Relaxed crystal structures

La2MnVO6 (P21/c), relaxed in r2SCAN+U:
{"group": "P2_1/n", "cell": {"a": 5.587, "b": 5.612, "c": 7.969, "beta": 90.02}, "sites": [["La", "4e", 0.9926, 0.0415, 0.2486], ["Mn", "2c", 0.5, 0, 0.5], ["V", "2b", 0.5, 0, 0], ["O", "4e", 0.0851, 0.4793, 0.2599], ["O", "4e", 0.6931, 0.2753, 0.0466], ["O", "4e", 0.7176, 0.3031, 0.4562]]}

NiMnVO4 (Imma), relaxed in r2SCAN+U:
{"group": "Imma", "cell": {"a": 6.025, "b": 6.045, "c": 8.318}, "sites": [["Ni", "4a", 0, 0, 0], ["Mn", "4e", 0, 0.25, 0.6208], ["V", "4c", 0.25, 0.25, 0.25], ["O", "8h", 0, 0.0331, 0.2496], ["O", "8i", 0.2315, 0.25, 0.0257]]}

MnAlVO4 (Imma), relaxed in r2SCAN+U:
{"group": "Imma", "cell": {"a": 5.954, "b": 5.767, "c": 8.542}, "sites": [["Al", "4a", 0, 0, 0], ["Mn", "4e", 0, 0.25, 0.6189], ["V", "4c", 0.25, 0.25, 0.25], ["O", "8h", 0, 0.0201, 0.2256], ["O", "8i", 0.2125, 0.25, 0.0084]]}

ZnMnVO4 (Imma), relaxed in r2SCAN+U:
{"group": "Imma", "cell": {"a": 5.992, "b": 5.969, "c": 8.539}, "sites": [["Mn", "4a", 0, 0, 0], ["Zn", "4e", 0, 0.25, 0.6165], ["V", "4c", 0.25, 0.25, 0.25], ["O", "8h", 0, 0.0269, 0.2545], ["O", "8i", 0.2395, 0.25, 0.0279]]}

CdMnVO4 (Imma), relaxed in r2SCAN+U:
{"group": "Imma", "cell": {"a": 6.13, "b": 6.246, "c": 8.85}, "sites": [["Mn", "4a", 0, 0, 0], ["Cd", "4e", 0, 0.25, 0.6197], ["V", "4c", 0.25, 0.25, 0.25], ["O", "8h", 0, 0.042, 0.2491], ["O", "8i", 0.2275, 0.25, 0.0377]]}
